Relaxed structures: CdSe/Zn0.5Mg0.5Te on ZnTe(001)

Each layer is strained to the substrate's lattice, and an alloy is one quasirandom cell.

Bulk Zn0.5Mg0.5Te, strained in its (001) plane (8 Mg, 16 Te and 8 Zn atoms), relaxed in r2SCAN+rVV10:
32
Lattice="8.6083 0 0 0 8.6083 0 0 0 12.9792" pbc="T T T"
Zn 0.057 0.028 0.855
Mg 4.303 0.056 0.858
Mg 0.019 4.278 0.87
Mg 4.249 4.3 0.865
Te 6.56 0.065 2.437
Te 6.442 4.223 2.534
Te 2.094 8.607 2.53
Te 2.135 4.317 2.637
Zn 2.125 2.12 4.096
Zn 6.51 2.106 4.092
Zn 2.105 6.5 4.131
Mg 6.484 6.482 4.109
Te 4.315 2.066 5.567
Te 0.013 2.149 5.681
Te 4.223 6.519 5.681
Te 0.068 6.458 5.783
Zn 4.277 0.03 7.223
Mg 4.253 4.25 7.248
Zn 0.03 0.033 7.263
Zn 0.031 4.27 7.265
Te 6.449 0.005 8.728
Te 2.161 0.073 8.818
Te 6.52 4.304 8.815
Te 2.069 4.216 8.927
Zn 2.11 2.102 10.502
Mg 6.483 2.125 10.489
Mg 2.124 6.485 10.498
Mg 6.485 6.487 10.491
Te 4.225 2.173 12.073
Te 0.071 2.075 12.171
Te 4.308 6.477 12.169
Te 0.003 6.529 12.258

A superlattice of the two layers (24 Cd, 12 Mg, 24 Se, 24 Te and 12 Zn atoms), relaxed in r2SCAN:
96
Lattice="8.6083 0 0 0 8.6083 0 0 0 37.899" pbc="T T T"
Cd 4.297 4.282 0.73
Cd 0.009 0.025 0.774
Cd 4.296 0.022 0.764
Cd 0.011 4.281 0.765
Se 2.156 0.014 2.327
Se 6.454 0.005 2.307
Se 2.164 4.288 2.312
Se 6.449 4.298 2.29
Cd 2.159 6.451 3.844
Cd 6.457 6.451 3.84
Cd 2.158 2.155 3.875
Cd 6.456 2.156 3.853
Se 4.313 2.153 5.407
Se 8.605 2.154 5.401
Se 0.002 6.455 5.385
Se 4.309 6.455 5.39
Cd 0.003 4.309 6.936
Cd 4.309 4.309 6.939
Cd 0.003 8.604 6.935
Cd 4.309 8.603 6.938
Se 2.156 -0.001 8.482
Se 2.155 4.305 8.48
Se 6.46 4.306 8.481
Se 6.46 8.607 8.482
Cd 2.158 2.154 10.023
Cd 6.456 2.154 10.022
Cd 2.158 6.455 10.024
Cd 6.456 6.455 10.022
Se 0.002 2.157 11.563
Se 4.309 2.162 11.575
Se 4.309 6.448 11.572
Se 0.001 6.454 11.561
Cd 4.311 -0.001 13.102
Cd 8.606 -0.001 13.096
Cd -0.001 4.307 13.108
Cd 4.313 4.307 13.135
Se 2.152 8.599 14.632
Se 6.462 8.607 14.648
Se 2.142 4.316 14.664
Se 6.474 4.311 14.681
Cd 2.132 2.138 16.169
Cd 6.483 2.139 16.204
Cd 2.131 6.474 16.207
Cd 6.484 6.475 16.218
Se 4.29 2.165 17.708
Se 4.303 6.456 17.738
Se 0.021 2.082 17.777
Se 0.009 6.537 17.809
Mg 4.289 0.019 19.101
Mg 0.016 4.297 19.125
Mg 4.283 4.299 19.131
Zn 0.025 0.023 19.177
Te 6.516 0.044 20.72
Te 2.097 0.001 20.792
Te 6.457 4.232 20.804
Te 2.144 4.319 20.873
Zn 2.127 2.136 22.35
Zn 6.498 2.108 22.348
Zn 2.107 6.491 22.376
Mg 6.474 6.467 22.383
Te 4.309 2.081 23.838
Te 0.009 2.149 23.93
Te 4.215 6.521 23.945
Te 0.068 6.455 24.031
Zn 0.028 0.03 25.505
Zn 4.272 0.034 25.487
Zn 0.032 4.271 25.514
Mg 4.266 4.266 25.518
Te 6.452 0.003 26.982
Te 2.15 0.063 27.074
Te 6.529 4.308 27.079
Te 2.069 4.223 27.18
Zn 2.099 2.101 28.74
Mg 6.482 2.121 28.734
Mg 6.497 6.493 28.746
Mg 2.12 6.482 28.761
Te 4.22 2.155 30.302
Te 0.064 2.069 30.419
Te 4.311 6.459 30.407
Te 0.003 6.534 30.521
Zn 0.039 0.033 32.103
Mg 4.276 0.041 32.054
Mg 0.029 4.271 32.084
Mg 4.259 4.273 32.062
Te 6.516 0.074 33.657
Te 6.443 4.217 33.722
Te 2.101 0.011 33.765
Te 2.15 4.313 33.833
Zn 2.146 2.145 35.332
Zn 6.473 2.123 35.309
Zn 2.131 6.486 35.334
Mg 6.462 6.466 35.29
Te 4.315 2.135 36.828
Te 8.606 2.148 36.852
Te 0.049 6.462 36.923
Te 4.24 6.472 36.896
